Relaxed point defects in Ba2GaSbO6 (Fm-3m)

Each is one defect in a periodic cell, named by the atoms that it adds and removes. Nearby atoms may have rearranged, and its site needn't be the most stable one. Unless it was free, the lattice is the bulk crystal's, which may come from another functional.

One interstitial Sb atom (Ba12Ga6O36Sb7, charge +3), loosely relaxed in r2SCAN:
61
Lattice="8.0594 -4.0297 4.0297 8.0594 4.0297 -4.0297 4.0297 8.0594 4.0297" pbc="T T T"
O 8.075 3.999 -1.985
Ba 10.086 6.053 -2.002
Ba 10.096 1.973 -1.578
O 8.214 6.053 -0.16
O 6.047 3.856 -0.142
O 3.986 2.019 0.034
O 12.119 1.963 0.043
Sb 8.087 3.995 -0.008
O 14.137 4.042 0.007
Ga 12.115 4.067 0.037
O 12.102 6.056 0.018
O 10.069 8.096 0.013
O 6.041 -0.002 0.054
Ga 8.043 -0.038 0.057
Sb 4.105 0.079 0.096
Ga 16.034 0.089 0.058
O 8.061 1.999 0.076
O 10.07 4.022 0.064
Sb 12.013 7.988 0.074
O 2.026 -0.106 0.243
O 12.203 10.053 0.215
Ba 6.007 6.067 0.874
Ba 14.093 2.038 1.806
O 12.09 -0.044 1.998
Ba 10.057 2.002 2.025
Ba 6.071 2.072 2.049
O 12.036 4.095 2.001
O 16.155 4.054 1.963
O 7.942 4.153 2.012
Ba 9.986 6.056 2.022
Ba 14.105 6.053 2.02
O 12.047 8.027 2.046
Ba 10.074 10.043 2.04
Ba 6.054 -2.013 2.068
O 4.064 0.041 2.068
O 8.068 -0.008 2.051
O 4.135 4.135 2.125
O 16.152 8.007 2.079
O 7.944 7.947 2.164
Sb 6.079 6.039 3.561
Ga 12.003 -0.071 3.939
O 11.885 2.075 3.861
Ga 16.176 4.104 3.908
O 14.069 4.223 3.859
O 8.085 -2.014 4.028
Sb 8.077 0.007 4.02
O 10.07 -0.02 4.044
O 8.073 2.011 4.02
O 10.045 4.115 4.04
Sb 12.02 4.113 3.98
O 18.147 8.013 4.04
Ga 8.16 3.91 4.122
O 16.166 6.017 4.07
O 12.019 6.064 4.063
O 14.126 7.989 4.09
Sb 16.137 7.997 4.057
O 6.052 4.124 4.262
O 7.967 6.049 4.303
Ba 10.148 2.013 6.041
O 12.167 3.945 6.022
Ba 14.091 5.98 6.032

One interstitial Sb atom (Ba12Ga6O36Sb7, charge +4, atomic moments summing to 0.9 μB), loosely relaxed in r2SCAN:
61
Lattice="8.0594 -4.0297 4.0297 8.0594 4.0297 -4.0297 4.0297 8.0594 4.0297" pbc="T T T"
Ba 6.053 2 -1.992
O 8.083 3.985 -1.997
Ba 10.072 6.043 -2.008
Ba 10.081 1.985 -1.51
O 8.156 6.058 -0.155
O 6.041 3.921 -0.131
O 6.064 -0.007 0.042
Ga 16.004 0.115 0.036
O 3.993 2.043 0.032
O 12.127 1.964 0.047
Sb 8.073 4.011 -0.005
O 14.134 4.033 0.002
Ga 12.127 4.052 0.044
O 12.105 6.032 0.014
O 10.046 8.092 0.017
O 10.092 -0.062 0.063
Ga 8.052 -0.041 0.071
Sb 4.139 0.112 0.085
O 8.044 2.013 0.091
O 10.061 4.038 0.074
Sb 11.981 7.954 0.059
O 12.222 10.061 0.143
O 2.017 -0.124 0.183
Ba 6.003 6.083 1.028
Ba 14.086 2.035 1.849
O 4.036 0.022 2.041
O 8.067 -0.012 2.049
O 12.098 -0.042 1.991
Ba 10.065 1.999 2.037
Ba 6.07 2.062 2.047
O 16.153 4.049 1.954
O 12.044 4.082 2.005
O 7.932 4.169 2.028
Ba 10.004 6.047 2.025
Ba 14.1 6.053 2.023
O 12.067 8.059 2.015
Ba 6.051 -2.004 2.059
O 4.128 4.127 2.137
O 16.135 8.021 2.064
O 7.938 7.937 2.182
Sb 6.091 6.024 3.69
Ga 12.01 -0.042 3.927
O 11.941 2.067 3.869
Ga 16.153 4.099 3.884
O 14.081 4.168 3.853
O 8.089 -2.014 4.026
Sb 8.074 0.002 4.014
O 10.072 -0.014 4.042
O 8.064 2.003 4.017
O 10.063 4.104 4.042
Sb 12.032 4.112 3.976
O 12.041 6.063 4.048
O 18.14 8.001 4.027
Ga 8.198 3.881 4.108
O 16.155 6.015 4.063
Sb 16.136 7.994 4.052
O 6.055 4.122 4.218
O 7.972 6.038 4.265
Ba 10.135 2.003 6.031
O 12.167 3.955 6.015
Ba 14.098 6.004 6.024

O in place of one Ba atom (Ba11Ga6O37Sb6, charge -2), loosely relaxed in r2SCAN:
60
Lattice="8.0594 -4.0297 4.0297 8.0594 4.0297 -4.0297 4.0297 8.0594 4.0297" pbc="T T T"
O 8.346 4.819 -2.507
Ba 10.11 2.045 -2.014
O 8.038 3.634 -1.721
Ga 8.125 7.986 -0.053
Sb 3.999 0.037 0.006
O 6.017 0.007 0.01
Ga 8.064 0.044 0.027
Sb 12.119 0.013 -0.001
O 14.114 0.015 -0.004
O 4.071 2.014 -0.046
O 12.106 2.009 0
Ga 12.035 4.108 -0.044
O 14.117 4.059 -0.012
O 10.089 8.11 0.044
Sb 12.065 8.057 -0.013
O 12.088 10.087 0.001
O 8.052 2.02 0.107
Ga 4.002 3.98 0.076
O 6.063 4.023 0.068
O 10.066 3.987 0.143
O 8.014 5.997 0.098
O 12.132 6.079 0.073
Sb 8.082 4.029 0.187
Ba 6.025 -1.968 1.982
Ba 10.123 -1.98 2.013
O 4.034 -0.033 2.001
O 12.121 0.003 2.003
O 8.075 0.115 2.003
Ba 5.98 2.006 2.043
Ba 10.118 1.997 2.037
Ba 14.132 2.027 2.004
O 16.073 4.032 1.996
O 4.076 4.091 2.043
O 12.126 4.055 2.02
Ba 6.045 6.036 2.019
Ba 10.097 6.082 2.007
Ba 14.114 6.054 2.022
O 8.101 8.063 2.004
O 12.082 8.099 2.023
O 16.155 8.075 2.021
Ba 10.037 10.051 2.026
O 8.049 4.01 2.127
O 8.021 -1.906 3.693
O 6.093 7.983 3.848
Sb 8.096 -0.007 4.028
O 10.087 0.07 3.988
O 12.118 2.04 4.016
O 10.111 4.034 4.019
Sb 12.108 4.039 3.998
O 14.108 4.045 4.038
O 12.103 6.05 4.043
O 8.074 6.065 4.024
O 16.145 6.075 4.004
O 14.147 8.073 4.013
O 8.065 2.009 4.069
O 6.024 4.046 4.072
Ga 8.066 4.037 4.077
Ba 10.083 1.955 6.043
O 12.075 4 5.98
Ga 12.147 4.106 7.868

O in place of one Ba atom (Ba11Ga6O37Sb6, charge -1, atomic moments summing to 0.9 μB), loosely relaxed in r2SCAN:
60
Lattice="8.0594 -4.0297 4.0297 8.0594 4.0297 -4.0297 4.0297 8.0594 4.0297" pbc="T T T"
O 8.66 4.692 -2.544
Ba 10.085 2.05 -2.007
O 7.875 3.852 -1.767
Ga 8.122 7.99 -0.051
Sb 4.012 0.039 0.015
O 6.028 0.01 0.01
Ga 8.066 0.028 0.017
O 10.107 0.023 -0.008
Sb 12.117 0.015 0.004
O 14.143 0.02 0
O 4.074 2.015 -0.041
O 12.109 2.008 -0.002
Ga 12.036 4.107 -0.047
O 14.126 4.053 -0.003
Sb 12.06 8.048 -0.014
O 10.089 8.115 0.044
O 12.091 10.105 0.017
O 8.055 2.047 0.062
Ga 3.994 3.977 0.079
O 6.078 4.016 0.075
O 10.038 3.982 0.093
O 8.016 6.003 0.083
O 12.127 6.073 0.069
Sb 8.079 4.046 0.219
Ba 6.027 -1.97 1.985
Ba 10.12 -1.983 2.018
O 4.03 -0.035 2.005
O 12.13 0.007 2.004
O 8.068 0.05 2.017
Ba 10.115 1.992 2.037
Ba 14.128 2.037 2.012
O 12.113 4.035 2.001
O 16.078 4.034 2.007
O 4.076 4.102 2.045
Ba 6.047 6.046 2.016
Ba 10.102 6.082 2.004
Ba 14.112 6.06 2.023
O 8.097 8.064 2.009
O 12.082 8.104 2.019
O 16.144 8.085 2.029
Ba 10.026 10.042 2.02
Ba 5.971 1.997 2.054
O 8.053 4.014 2.146
O 7.997 -1.948 3.831
O 6.097 7.998 3.842
O 10.075 0.054 3.988
O 12.116 2.034 4.012
O 10.11 4.034 4.023
Sb 12.102 4.037 3.982
O 14.104 4.042 4.023
O 12.102 6.045 4.025
O 8.072 6.071 4.036
O 16.143 6.084 4.012
Sb 8.092 0 4.05
O 8.064 2.009 4.06
Ga 8.064 4.043 4.09
O 6.016 4.055 4.07
Ba 10.07 1.949 6.036
O 12.085 4.018 5.961
Ga 12.1 4.023 7.811

O in place of one Ga atom (Ba12Ga5O37Sb6, charge +1), loosely relaxed in r2SCAN:
60
Lattice="8.0594 -4.0297 4.0297 8.0594 4.0297 -4.0297 4.0297 8.0594 4.0297" pbc="T T T"
Ba 10.04 2.104 -2.06
Ba 9.985 5.959 -2.107
Ba 6.063 2.111 -2.046
O 8.047 4.026 -1.845
O 12.085 10.342 -0.152
Ga 12.087 3.968 -0.055
O 2.236 0.016 0.009
O 13.884 -0.002 0.022
O 4.126 2.023 0.007
O 11.991 1.995 -0.026
Ga 4.03 4.032 0.004
O 10.081 4.04 0.04
O 14.097 4.066 0.012
O 12.068 5.958 -0.019
Sb 12.075 7.869 -0.033
Ga 8.059 8.073 0.018
O 10.141 8.139 -0.026
Ga 8.06 0.069 0.075
O 8.048 2.032 0.052
Sb 8.069 4.042 0.064
O 6.032 4.082 0.069
O 8.087 6.08 0.052
Ba 14.195 1.922 1.928
O 12.11 4.006 1.935
O 12.083 8.124 1.92
O 4.128 -0.026 1.996
O 11.994 0.007 2.025
O 8.07 0.051 2.036
Ba 6.056 2.011 2.004
Ba 10.061 2.001 2.013
Ba 14.092 6.046 2.027
Ba 6.112 6.058 2.015
Ba 10.085 6.053 2.021
O 8.16 8.07 2.005
O 16.029 8.051 1.993
Ba 6.083 -2.064 2.107
Ba 10.053 -2.05 2.114
O 8.079 4.044 2.053
O 4.019 4.068 2.053
O 16.093 4.081 2.054
O 4.032 7.653 3.622
Sb 12.104 3.993 3.848
O 8.074 -1.844 4.03
Sb 8.05 0.063 4.046
O 8.038 2.05 4.044
O 5.962 4.093 3.996
O 8.151 6.019 4.024
O 16.017 6.031 4.044
O 10.148 8.039 4.021
O 14.032 8.047 4.012
Sb 16.003 8.044 4.023
Sb 8.176 8.05 4.017
O 10.088 0.068 4.081
O 12.103 2.048 4.072
O 10.156 3.992 4.093
O 14.04 4 4.109
Ga 8.061 4.063 4.066
O 12.095 5.947 4.095
Ba 10.007 2.014 6.054
O 12.093 3.891 6.296

O in place of one Ga atom (Ba12Ga5O37Sb6, charge -1), loosely relaxed in r2SCAN:
60
Lattice="8.0594 -4.0297 4.0297 8.0594 4.0297 -4.0297 4.0297 8.0594 4.0297" pbc="T T T"
Ba 6.096 2.128 -2.074
Ba 9.99 2.096 -2.078
Ba 9.976 5.993 -2.073
O 8.065 4.04 -1.851
Ga 8.061 0.038 0.03
O 10.042 -0.002 0.009
Sb 12.01 0.013 0.008
O 13.91 0.011 -0.011
O 2.177 0.056 0.039
O 4.091 2.011 -0.01
O 8.065 2.019 0.045
O 12.005 2.036 -0.008
Ga 4.027 4.027 0.021
Ga 12.069 4.016 -0.022
O 14.078 4.091 0.004
O 12.069 6.02 0.003
O 10.074 8.018 -0.011
Sb 12.071 7.976 -0.024
Ga 8.062 8.067 0.021
O 12.024 9.922 0.044
O 6.042 4.043 0.061
Sb 8.071 4.033 0.052
O 10.085 4.053 0.064
O 8.051 6.059 0.064
Ba 14.203 1.916 1.932
O 4.045 0.009 1.984
O 12.022 0.03 2.047
O 8.063 0.06 2.02
Ba 6.042 2.015 2.01
Ba 10.072 2.012 2.03
O 4.015 3.988 2.015
O 8.09 4.015 2.049
O 12.119 4.021 1.995
Ba 6.128 5.962 2.027
Ba 10.083 6.052 2.017
Ba 14.1 6.05 2.026
O 12.085 8.027 2.009
O 8.117 8.067 2.016
O 16.035 8.068 2.007
Ba 6.016 -1.992 2.117
Ba 10.068 -1.991 2.111
O 16.083 4.089 2.053
Sb 12.117 4.004 3.925
O 8.054 -1.839 4.031
Sb 8.055 0.061 4.046
O 6.023 3.989 4.013
O 8.11 6.043 4.029
O 10.114 8.048 4.031
Sb 8.15 8.069 4.003
O 10.078 0.072 4.073
O 8.067 2.036 4.056
O 12.105 2.05 4.122
Ga 8.047 4.042 4.088
O 10.134 4.015 4.089
O 14.065 4.018 4.139
O 12.097 5.99 4.097
O 16.038 6.045 4.061
Ba 10.048 2.018 6.134
O 11.9 4.18 6.082
O 12.523 3.591 7.126

O in place of one Ga atom (Ba12Ga5O37Sb6, charge -3), loosely relaxed in r2SCAN:
60
Lattice="8.0594 -4.0297 4.0297 8.0594 4.0297 -4.0297 4.0297 8.0594 4.0297" pbc="T T T"
Ba 6.144 2.06 -2.053
Ba 10.007 5.963 -2.101
O 8.078 4.056 -1.813
Sb 11.938 0.023 0.004
O 4.106 2.008 -0.023
O 8.076 2.006 0.041
O 11.93 2.036 -0.009
Ga 4.05 4.009 -0.018
Ga 12.096 3.992 -0.034
O 14.109 4.063 0.01
O 12.098 6.002 -0.001
O 10.097 8.007 -0.021
Sb 12.109 7.953 -0.028
Ga 8.104 8.077 0.008
O 12.232 9.823 -0.038
O 13.836 0.477 0.051
O 6.049 4.036 0.056
Sb 8.064 4.048 0.073
O 10.091 4.063 0.067
O 8.062 6.066 0.076
Ba 14.016 10.173 1.911
O 4.099 -0.01 2.01
O 8.069 0.031 2.004
O 12.029 -0.012 2.002
Ba 6.057 2.005 2.001
Ba 10.076 2.011 2.025
O 4.034 3.93 1.985
O 8.059 4.016 2.031
O 12.131 4.032 1.994
O 16.158 4.085 2.028
Ba 10.082 6.048 1.999
Ba 14.134 6.034 2.011
O 12.096 7.997 2.008
O 8.141 8.08 2.002
O 16.109 8.065 2.024
Ba 14.217 2.02 2.053
Ba 5.982 6.12 2.07
Sb 12.125 4.024 3.948
O 8.075 -1.846 4.038
Sb 8.085 0.045 4.035
O 10.104 0.021 4.009
O 8.094 2.007 4.025
O 12.136 2.002 3.952
O 6.098 3.908 4.021
O 10.081 4.01 3.955
O 14.158 4.071 3.979
O 8.127 6.034 4.019
O 12.09 6.049 3.969
O 16.155 6.105 4.025
O 18.821 7.447 3.985
O 10.102 8.043 4.032
O 14.042 8.03 4.011
O 6.242 8.054 4.019
Sb 8.139 8.061 4.017
Ga 12.084 8.053 4.015
Ga 8.076 4.045 4.054
O 12.122 4.027 5.828
Ba 10.183 2.007 6.034
Ba 10.182 6.004 6.049
Ba 14.042 5.947 6.13

O in place of one Ga atom (Ba12Ga5O37Sb6, charge -2, atomic moments summing to 0.9 μB), loosely relaxed in r2SCAN:
60
Lattice="8.0594 -4.0297 4.0297 8.0594 4.0297 -4.0297 4.0297 8.0594 4.0297" pbc="T T T"
Ba 9.993 5.953 -2.108
O 8.049 4.039 -1.852
Sb 11.937 0.006 -0.004
O 4.101 2.009 -0.033
O 8.063 2 0.027
O 12.021 1.995 -0.009
Ga 4.059 4.003 -0.011
O 6.039 4.033 0.05
Sb 8.053 4.032 0.049
O 10.094 4.033 0.042
Ga 12.097 4.002 -0.033
O 14.099 4.073 0.016
O 12.093 6.01 0.003
O 10.082 7.997 -0.019
Sb 12.092 7.963 -0.016
Ga 8.101 8.056 0.019
O 12.173 9.854 -0.012
O 8.055 6.05 0.067
O 13.95 0.375 0.206
Ba 14.018 10.17 1.917
Ba 6.129 -2.032 2.032
O 4.096 -0.013 2.014
O 8.058 0.028 2
O 12.065 -0.005 1.976
Ba 6.054 2.01 2.004
Ba 10.076 2.007 2.012
O 4.03 3.94 2
O 8.055 4.012 2.014
O 12.12 4.028 2
O 16.15 4.087 2.029
Ba 10.077 6.037 2.001
Ba 14.122 6.035 2.01
O 12.085 8.003 2.012
O 8.132 8.079 2.001
Ba 10.167 10.109 1.975
Ba 10.001 -2.109 2.114
Ba 14.209 2.068 2.089
Ba 5.978 6.108 2.081
O 16.175 8.058 2.05
O 19.001 7.686 3.763
O 8.058 -1.86 4.039
Sb 8.07 0.036 4.024
O 10.104 0.023 4.004
O 8.089 2.006 4.027
O 12.128 2.004 3.967
O 6.089 3.946 4.04
Ga 8.074 4.048 4.037
O 10.069 3.996 3.964
Sb 12.097 4.025 3.962
O 14.139 4.081 4.005
O 8.127 6.027 4.027
O 12.075 6.042 3.985
O 16.215 6.108 4.026
O 6.216 8.046 4.021
O 14.041 8.024 4.008
Sb 8.119 8.057 4.018
O 10.087 8.055 4.02
Ga 12.074 8.053 4.014
O 12.119 4.023 5.861
Ba 10.157 1.947 5.999

O in place of one Ga atom (Ba12Ga5O37Sb6, charge +2, atomic moments summing to 0.8 μB), loosely relaxed in r2SCAN:
60
Lattice="8.0594 -4.0297 4.0297 8.0594 4.0297 -4.0297 4.0297 8.0594 4.0297" pbc="T T T"
Ba 9.994 5.978 -2.079
Ba 6.057 2.09 -2.042
Ba 10.042 2.081 -2.041
O 8.047 4.029 -1.849
O 12.062 10.389 -0.128
O 2.211 0.047 0.042
Sb 11.974 0 0.007
O 4.107 2.011 0.005
O 8.045 2.027 0.049
O 12.019 1.998 -0.02
O 10.066 4.034 0.025
Ga 12.084 3.969 -0.049
O 14.099 4.049 0.002
O 12.075 5.957 -0.019
Sb 12.081 7.868 -0.033
Ga 8.059 8.064 0.011
O 10.141 8.148 -0.021
Ga 8.056 0.069 0.072
Sb 8.064 4.035 0.072
O 6.031 4.07 0.057
O 8.077 6.07 0.05
Ba 14.183 1.94 1.94
O 12.097 4.012 1.933
O 12.087 8.128 1.917
O 4.111 -0.026 1.988
O 8.069 0.043 2.03
O 12.028 0.015 2.026
Ba 6.048 2.009 2.011
Ba 10.066 2.011 2.019
O 16.086 4.07 2.048
Ba 6.11 6.038 2
Ba 10.08 6.049 2.016
Ba 14.095 6.044 2.025
O 8.134 8.064 2.008
O 16.03 8.059 2.004
Ba 6.07 -2.058 2.086
Ba 10.056 -2.033 2.087
O 8.074 4.044 2.054
O 4.03 4.079 2.05
O 4.192 7.667 3.632
Sb 12.103 3.992 3.843
O 8.073 -1.851 4.032
Ga 12.088 0.005 4.025
Sb 8.041 0.07 4.039
O 8.035 2.053 4.041
O 5.972 4.106 4
O 8.127 6.029 4.019
O 16.027 6.041 4.044
Sb 8.179 8.042 4.011
O 10.145 8.033 4.01
O 14.035 8.048 4.016
O 17.925 8.008 3.985
O 10.075 0.047 4.07
O 12.101 2.048 4.085
O 10.149 3.997 4.111
O 14.046 3.997 4.11
Ga 8.059 4.061 4.06
O 12.097 5.942 4.101
Ba 10 1.995 6.035
O 12.069 3.909 6.348

O in place of one Sb atom (Ba12Ga6O37Sb5, charge +1, atomic moments summing to 3.4 μB), loosely relaxed in r2SCAN:
60
Lattice="8.0594 -4.0297 4.0297 8.0594 4.0297 -4.0297 4.0297 8.0594 4.0297" pbc="T T T"
O 8.129 4.029 -2.009
Ba 10.105 6.103 -1.995
O 8.117 1.972 -0.081
O 6.108 3.993 -0.082
Sb 4.064 0.033 0.035
O 14.062 0.009 0.042
O 2.068 0.059 0.043
O 12.047 1.942 -0.002
O 4.073 2.02 0.016
Ga 12.081 3.82 0.01
Sb 8.098 4.005 -0.035
O 10.137 4.086 -0.04
O 14.055 4.075 0.018
O 8.038 6.008 -0.016
O 9.761 8.061 0.017
O 12.092 10.314 -0.037
O 12.054 6.346 0.105
Ga 8.048 -0.003 0.212
O 12.114 7.696 0.368
O 12.058 7.967 1.719
O 4.038 3.992 1.757
O 8.135 3.99 1.926
Ba 14.087 10.004 1.922
Ba 10.072 -2.024 2.046
O 12.058 -0.01 1.992
Ba 10.062 2.012 2.027
Ba 14.107 1.989 2.029
O 16.067 4.012 1.999
O 12.078 4.063 2.001
Ba 10.016 6.056 2.008
Ba 14.129 6.082 1.994
Ba 10.129 10.05 1.962
O 8.001 0.006 2.088
O 4.08 0.076 2.058
Ba 6.028 2.139 2.076
Ba 6.013 5.952 2.099
O 16.171 8.035 2.066
O 8.025 8.087 2.069
Ga 12.096 0.021 3.907
Ga 8.067 -3.916 4.031
O 8.019 -1.997 4.039
O 10.016 -0.026 3.995
O 12.084 2.064 4.008
O 10.085 4.039 4.02
O 14.062 4.041 4.024
O 6.335 4.054 4.004
Sb 12.076 4.053 4.01
O 12.073 6.065 4.001
O 14.061 8.042 3.996
Sb 16.101 8.025 4.027
O 10.125 8.097 3.979
Sb 8.034 0.002 4.063
O 8.102 1.976 4.059
Ga 8.172 4.011 4.057
Ga 15.952 4.008 4.053
O 8.125 6.124 4.072
O 16.072 6.059 4.056
O 12.074 4.062 5.999
Ba 10.124 1.928 6.11
Ba 10.061 6.022 6.057

O in place of one Sb atom (Ba12Ga6O37Sb5, charge -1, atomic moments summing to 1.8 μB), loosely relaxed in r2SCAN:
60
Lattice="8.0594 -4.0297 4.0297 8.0594 4.0297 -4.0297 4.0297 8.0594 4.0297" pbc="T T T"
Ba 10.019 6.077 -1.965
O 8.031 4.077 -1.949
O 11.996 7.659 -0.399
O 14.06 4.049 -0.05
O 12.111 6.294 -0.139
Sb 4.018 0.042 0.041
Ga 8.066 -0.017 0.047
O 10.11 0.012 0.032
O 14.058 0.028 0.004
O 12.07 1.951 -0.008
O 8.075 2.078 0.043
Ga 12.056 3.813 -0.049
Sb 8.041 4.044 0.018
O 10.109 4.089 -0.004
O 7.968 6.003 0.03
O 9.771 8.052 -0.002
O 12.091 10.304 -0.004
O 2.04 0.069 0.061
O 6.004 0.054 0.068
O 4.026 2.052 0.051
O 5.986 4.021 0.073
O 12.103 -0.012 1.949
O 16.037 3.992 1.936
Ba 14.053 6.142 1.929
Ba 10.107 6.186 1.943
Ba 10.21 9.917 1.862
Ba 13.966 9.974 1.905
O 8.071 -0.027 2.013
Ba 6.082 2.042 2.02
Ba 10.06 2.021 2.005
Ba 14.109 1.999 2.02
O 8.118 4.042 1.986
O 12.09 4.046 1.979
O 16.174 8.046 2.028
O 4.011 0.045 2.053
Ba 6.001 5.988 2.141
O 7.987 8.081 2.096
O 12.078 8.057 2.247
O 4.053 3.889 2.268
Ga 12.111 -0.054 3.807
Ga 8.056 -3.985 4.017
O 8.036 -2.018 4.002
Sb 8.051 -0.013 4.018
O 10.1 -0.039 4.046
O 8.113 1.944 3.994
O 12.079 1.978 4.041
O 6.346 4.004 3.999
O 10.095 4.004 4.004
Sb 12.092 4.006 4.005
O 14.085 4.002 4
Ga 16.013 4.017 4.036
Ga 8.183 4.053 4.034
O 12.083 5.977 4.03
O 16.037 6.066 4
Sb 16.112 8.023 3.993
O 8.104 6.114 4.067
O 12.092 4.03 5.973
Ba 10.069 6.025 6.014
Ba 14.108 6.005 6.023
Ba 10.127 1.913 6.164

O in place of one Sb atom (Ba12Ga6O37Sb5, charge -3, atomic moments summing to 1.8 μB), loosely relaxed in r2SCAN:
60
Lattice="8.0594 -4.0297 4.0297 8.0594 4.0297 -4.0297 4.0297 8.0594 4.0297" pbc="T T T"
Ga 8.071 4.061 -4.008
O 8.118 4.107 -1.973
Ba 10.1 6.168 -1.996
O 4.043 1.973 -0.06
Ga 4.076 3.965 -0.091
O 6.107 4.006 -0.068
O 14.049 4.061 -0.051
Sb 4.015 0.015 0.024
O 2.043 0.069 0.043
O 12.065 1.96 0.027
O 8.115 2.081 0.043
Ga 12.047 3.826 -0.033
Sb 8.095 4.059 -0.007
O 10.126 4.127 -0.001
O 8.001 6.022 0.005
O 12.14 6.17 -0.024
O 11.972 7.457 -0.02
O 9.809 8.059 -0.019
O 12.08 10.293 0.006
O 5.995 0.027 0.071
Ga 8.032 0.016 0.059
O 10.122 -0.004 0.08
O 14.052 0.046 0.06
O 4.016 4.035 1.731
O 16.037 4.003 1.932
Ba 10.218 9.925 1.888
Ba 13.95 9.901 1.859
O 8.005 -0.016 1.992
O 12.097 -0.007 2.026
Ba 10.059 2.006 2.025
Ba 14.119 2.006 2.037
Ba 6.01 2.157 2.024
O 8.137 4.055 1.963
O 12.09 4.114 1.961
Ba 10.083 6.176 1.982
Ba 14.087 6.172 1.968
O 4.011 0.067 2.059
O 7.989 8.027 2.066
O 16.182 8.043 2.08
Ba 5.907 5.899 2.156
O 12.087 8.034 2.264
O 9.987 -0.062 3.939
O 12.079 2.082 3.916
O 8.003 -2.018 3.992
Sb 8.014 -0.001 4.002
O 8.1 1.952 3.984
O 6.31 3.998 4.023
Ga 8.137 4.014 4.029
O 10.067 4.035 3.999
Sb 12.085 4.035 3.997
O 14.09 4.039 3.995
O 16.065 6.058 4.049
Sb 16.12 8.023 4.047
Ga 16.023 3.991 4.064
O 12.07 5.99 4.053
O 8.104 6.107 4.082
O 12.078 4.04 5.974
Ba 10.055 6.002 6.025
Ba 14.099 6.004 6.041
Ba 10.207 1.872 6.166

O in place of one Sb atom (Ba12Ga6O37Sb5, charge -5), loosely relaxed in r2SCAN:
60
Lattice="8.0594 -4.0297 4.0297 8.0594 4.0297 -4.0297 4.0297 8.0594 4.0297" pbc="T T T"
O 8.119 4.106 -1.967
Ba 10.255 6.063 -1.996
O 4.098 1.948 -0.088
Ga 12.078 3.944 -0.056
Ga 4.094 3.994 -0.085
O 6.146 4.093 -0.059
O 10.72 7.598 -0.108
Ga 0.052 0.03 0.026
O 2.077 0.024 -0.016
O 6.029 -0.006 0.045
Sb 12.09 0.001 0.006
O 14.053 0.037 0.047
O 12.122 2.025 0.041
O 14.202 3.916 -0.035
O 10.074 3.965 -0.021
Sb 8.113 4.073 0.013
O 12.209 5.737 -0.037
O 8.124 6.067 -0.005
O 12.092 10.307 0.019
Ga 8.052 0.056 0.067
O 10.134 0.106 0.098
O 8.048 2.091 0.085
O 9.653 8.557 0.103
O 4.082 4.008 1.71
Ba 13.983 6.199 1.849
O 4.026 -0.1 1.942
Ba 10.269 6.173 1.891
Ba 13.983 9.936 1.866
O 8.063 -0.039 1.994
O 12.132 0.016 2.032
Ba 10.069 2.037 2.022
Ba 14.139 2.018 2.016
O 16.136 3.974 1.971
O 8.151 4.077 1.977
O 7.988 8.012 2.033
Ba 10.255 10.045 2.017
Ba 5.933 2.148 2.136
O 12.089 4.002 2.064
O 16.168 8.093 2.072
Ba 5.924 5.877 2.17
O 12.135 8.085 2.288
O 10.043 -0.076 3.933
O 8.086 -2.062 3.988
Sb 8.088 -0.03 4.02
O 8.132 1.937 4.008
O 12.083 2.056 3.978
O 6.3 4.01 4.025
Ga 8.125 4.045 4.016
Sb 12.075 4.015 4.023
O 14.077 3.98 4.012
Ga 15.946 4 4.038
O 8.136 6.059 4
O 15.925 6.114 4.033
Sb 8.085 8.025 3.995
O 10.063 4.009 4.054
O 12.117 5.977 4.06
O 12.095 4.031 5.99
Ba 10.072 6.026 6.02
Ba 14.124 6.013 6.033
Ba 10.259 1.866 6.135

O in place of one Sb atom (Ba12Ga6O37Sb5, charge +2, atomic moments summing to 0.8 μB), loosely relaxed in r2SCAN:
60
Lattice="8.0594 -4.0297 4.0297 8.0594 4.0297 -4.0297 4.0297 8.0594 4.0297" pbc="T T T"
O 8.066 3.983 -2.029
Ba 10.109 6.054 -1.979
Sb 4.074 0.023 0.012
O 14.033 0.05 -0.003
O 2.087 0.068 0.015
O 12.025 1.946 -0.005
O 4.096 1.98 -0.039
O 8.084 1.98 -0.045
Ga 12.083 3.809 0.016
O 6.064 3.983 -0.009
Sb 8.056 3.983 -0.017
O 10.087 4.053 -0.012
O 14.079 4.057 0.027
O 7.995 5.956 -0.026
O 12.089 6.387 0.099
O 9.776 8.043 0.058
O 12.099 10.357 0.098
Ga 8.066 -0.014 0.229
O 12.252 7.7 0.386
O 12.079 7.968 1.701
O 3.887 4.057 1.76
Ba 14.094 10.043 1.93
Ba 6.047 -2.015 2.026
Ba 10.093 -2.023 2.032
O 12.051 -0.004 1.989
Ba 6.012 2.035 2.026
Ba 10.067 2.003 2.043
Ba 14.094 1.987 2.024
O 8.083 3.993 2.004
O 16.106 4.009 2.026
O 12.07 4.085 1.98
Ba 5.99 6.041 2.035
Ba 10.023 6.039 2.015
Ba 14.122 6.042 2.022
O 8.063 8.039 2.016
O 16.086 8.061 2.028
Ba 10.088 10.049 1.96
O 8.066 0.007 2.117
O 4.063 0.061 2.072
O 6.342 4.055 3.731
Ga 12.131 -0.01 3.898
Ga 8.064 -3.878 3.996
O 12.096 2.086 3.973
O 10.094 4.04 4.04
Ga 15.96 4.001 4.034
Sb 12.082 4.057 4.008
O 14.068 4.057 4.011
O 12.08 6.06 4.004
O 16.06 6.079 4.031
Sb 16.079 8.035 4.018
O 10.148 8.079 3.989
O 14.044 8.06 3.983
O 8.055 -1.977 4.06
Sb 8.054 0.013 4.092
O 10.082 -0.021 4.083
O 8.11 1.975 4.084
Ga 8.199 3.991 4.097
O 8.129 6.118 4.074
O 12.091 4.051 6.01
Ba 10.117 1.994 6.143
